Relaxed structures from a DFT study of an adlayer of Cp on Al/Ni-terminated NiAl(110)

They can include metastable forms and reference structures, such as a clean host or a free molecule. Learned potentials proposed many of the starting structures, and made any amorphous part.

A slab (Al32C30H30Ni32), relaxed in rev-vdW-DF2 with the first 32 atoms held:
124
Lattice="9.9787 0 0 -3.3262 9.408 0 0 0 25" pbc="T T F"
Ni 0 0 6
Al 2.495 0 6
Ni 4.989 0 6
Al 7.484 0 6
Al -0.832 2.352 6
Ni 1.663 2.352 6
Al 4.158 2.352 6
Ni 6.652 2.352 6
Ni -1.663 4.704 6
Al 0.832 4.704 6
Ni 3.326 4.704 6
Al 5.821 4.704 6
Al -2.495 7.056 6
Ni 0 7.056 6
Al 2.495 7.056 6
Ni 4.989 7.056 6
Al 0.832 1.176 8.037
Ni 3.326 1.176 8.037
Al 5.821 1.176 8.037
Ni 8.316 1.176 8.037
Ni 0 3.528 8.037
Al 2.495 3.528 8.037
Ni 4.989 3.528 8.037
Al 7.484 3.528 8.037
Al -0.832 5.88 8.037
Ni 1.663 5.88 8.037
Al 4.158 5.88 8.037
Ni 6.653 5.88 8.037
Ni -1.663 8.232 8.037
Al 0.832 8.232 8.037
Ni 3.326 8.232 8.037
Al 5.821 8.232 8.037
Ni 1.688 2.331 9.982
Al -0.814 2.363 10.04
Al 4.194 2.365 10.002
Al 0.831 4.672 9.994
Ni 0.035 7.024 9.999
Al 2.54 7.069 10.003
Al -0.844 9.359 10.003
Ni 4.999 0.009 10.085
Ni 8.306 4.638 10.101
Ni 3.359 4.736 10.083
Al 5.824 4.684 10.101
Al -2.459 7.067 10.059
Ni 6.626 9.334 10.085
Al 4.145 9.377 10.099
Ni 6.66 2.357 10.189
Ni 5.012 7.053 10.192
Ni 3.294 1.192 11.823
Ni 1.684 5.893 11.838
Ni 8.361 1.222 11.9
Ni 6.721 5.928 11.927
Al 0.824 1.189 11.961
Ni 4.917 3.429 12.043
Al 2.491 3.499 11.993
Ni 0.103 3.588 12.041
Al -0.818 5.876 12.017
Al 0.851 8.179 12.024
Ni 3.295 8.072 12.064
Ni -1.507 8.251 12.1
Al 5.775 1.113 12.216
Al 4.183 5.808 12.315
Al 7.507 3.538 12.412
Al 5.884 8.261 12.362
H 5.494 3.253 13.794
C 1.242 3.795 13.818
H 4.05 8.202 13.826
H 2.997 1.36 13.904
H 2.363 3.576 13.903
H 0.823 8.415 13.935
C -0.299 8.514 13.963
H 6.9 1.202 14.133
C 4.615 3.871 14.119
H 5.785 5.747 14.125
H 1.533 6.026 14.078
C 3.026 8.512 14.136
H -2.765 8.962 14.098
C 6.039 0.537 14.272
H 8.76 3.345 14.316
C 4.84 5.284 14.42
H -1.835 5.92 14.374
C 6.165 8.762 14.41
C 2.727 0.459 14.462
H 8.77 1.484 14.526
C 7.733 3.718 14.532
C 1.163 5.096 14.514
H 0.751 1.776 14.685
C 0.775 2.841 14.838
C 8.913 0.549 15.047
C 7.869 5.093 15.018
C -0.613 7.663 15.114
C 3.845 3.36 15.201
H -0.378 6.619 15.16
H 3.498 2.349 15.321
C 2.505 7.868 15.278
H 6.602 6.806 15.403
C 5.355 0.663 15.532
H 2.567 6.811 15.49
C 6.194 7.79 15.496
C 2.228 0.384 15.744
C 7.241 3.009 15.726
C 4.29 5.523 15.709
H 7.1 1.95 15.811
C 0.751 4.893 15.806
H 5.068 1.596 15.997
C 0.512 3.495 16.006
C -1.087 8.425 16.145
C 1.946 8.825 16.136
C 3.677 4.357 16.162
H 4.4 6.442 16.267
C 8.66 0.295 16.369
H 1.92 1.212 16.376
C 7.562 5.167 16.352
H 0.646 5.652 16.58
C 5.706 8.345 16.645
C 7.158 3.864 16.787
H 0.152 3.041 16.928
H 7.591 6.053 16.982
H 8.253 0.989 17.101
H 3.177 4.229 17.121
H -1.356 8.069 17.137
H 1.513 8.621 17.113
H 5.641 7.857 17.619
H 6.857 3.595 17.8

A slab (Al32C30H30Ni32), relaxed in rev-vdW-DF2 with the first 32 atoms held:
124
Lattice="9.9787 0 0 -3.3262 9.408 0 0 0 25" pbc="T T F"
Ni 0 0 6
Al 2.495 0 6
Ni 4.989 0 6
Al 7.484 0 6
Al -0.832 2.352 6
Ni 1.663 2.352 6
Al 4.158 2.352 6
Ni 6.652 2.352 6
Ni -1.663 4.704 6
Al 0.832 4.704 6
Ni 3.326 4.704 6
Al 5.821 4.704 6
Al -2.495 7.056 6
Ni 0 7.056 6
Al 2.495 7.056 6
Ni 4.989 7.056 6
Al 0.832 1.176 8.037
Ni 3.326 1.176 8.037
Al 5.821 1.176 8.037
Ni 8.316 1.176 8.037
Ni 0 3.528 8.037
Al 2.495 3.528 8.037
Ni 4.989 3.528 8.037
Al 7.484 3.528 8.037
Al -0.832 5.88 8.037
Ni 1.663 5.88 8.037
Al 4.158 5.88 8.037
Ni 6.653 5.88 8.037
Ni -1.663 8.232 8.037
Al 0.832 8.232 8.037
Ni 3.326 8.232 8.037
Al 5.821 8.232 8.037
Ni 1.685 2.344 10.002
Al 4.19 2.385 9.971
Al 0.829 4.685 10.022
Ni 0.031 7.048 10.038
Al 2.523 7.072 10.03
Al -0.872 9.365 10.009
Ni 1.618 9.371 10.041
Al -0.805 2.368 10.058
Ni 6.689 2.424 10.081
Ni 3.334 4.75 10.097
Al 5.81 4.72 10.08
Ni 8.314 4.659 10.108
Al -2.475 7.066 10.066
Ni 6.602 9.33 10.117
Al 4.133 9.384 10.066
Ni 4.982 7.075 10.215
Ni 3.334 1.212 11.779
Ni 8.31 1.2 11.904
Ni 1.668 5.918 11.896
Ni 6.698 5.91 11.935
Al 0.807 1.181 11.993
Al 5.822 1.171 11.96
Ni 4.926 3.462 12.001
Al -0.825 5.89 12.044
Al 2.496 3.504 12.057
Ni 0.108 3.578 12.08
Ni 3.219 8.191 12.089
Ni -1.545 8.267 12.097
Al 0.833 8.237 12.183
Al 4.155 5.842 12.323
Al 7.513 3.539 12.378
Al 5.822 8.206 12.408
H 5.546 3.333 13.698
H 3.793 8.74 13.822
C 1.082 3.712 13.936
H 2.079 1.449 14.04
H 2.158 3.332 14.029
C 4.589 3.83 14.026
H 1.708 5.896 14.037
C -0.579 8.704 13.958
H 0.5 9.097 13.991
C 2.716 8.633 14.119
H 5.491 1.439 14.167
H 5.64 5.783 14.247
H -3.002 8.925 14.19
H 8.686 3.293 14.318
H 8.326 1.293 14.372
C 5.928 8.641 14.439
C 7.676 3.752 14.462
C 1.226 5.055 14.544
C 4.783 5.177 14.546
H -1.651 5.921 14.456
C 2.102 0.496 14.553
C 5.477 0.465 14.654
C 8.579 0.427 14.982
H 0.222 1.873 14.988
H 3.614 2.064 14.997
C 0.492 2.916 15.048
C 3.868 3.113 15.034
C 7.921 5.089 15.019
H -0.112 6.788 15.034
C -0.582 7.754 15.079
H 2.985 6.697 15.19
C 2.6 7.7 15.217
H 6.759 1.998 15.573
C 7.055 3.032 15.587
H 6.517 6.797 15.582
C 6.015 7.747 15.595
C 1.835 0.275 15.88
C 0.872 5.008 15.863
C 4.263 5.195 15.856
C 5.096 0.274 15.966
C 3.688 3.944 16.135
C 0.416 3.684 16.172
C -1.117 8.342 16.193
C 8.343 0.256 16.32
C 7.59 5.109 16.347
C 2.058 8.328 16.311
H 1.4 0.985 16.579
H 4.68 1.029 16.631
H 0.934 5.829 16.575
H 4.348 6.024 16.552
C 7.03 3.833 16.693
C 5.493 8.361 16.698
H 7.871 0.968 16.993
H 7.702 5.949 17.029
H 0.039 3.354 17.14
H 3.223 3.654 17.076
H -1.19 7.894 17.183
H 1.894 7.883 17.293
H 6.66 3.549 17.679
H 5.461 7.949 17.709
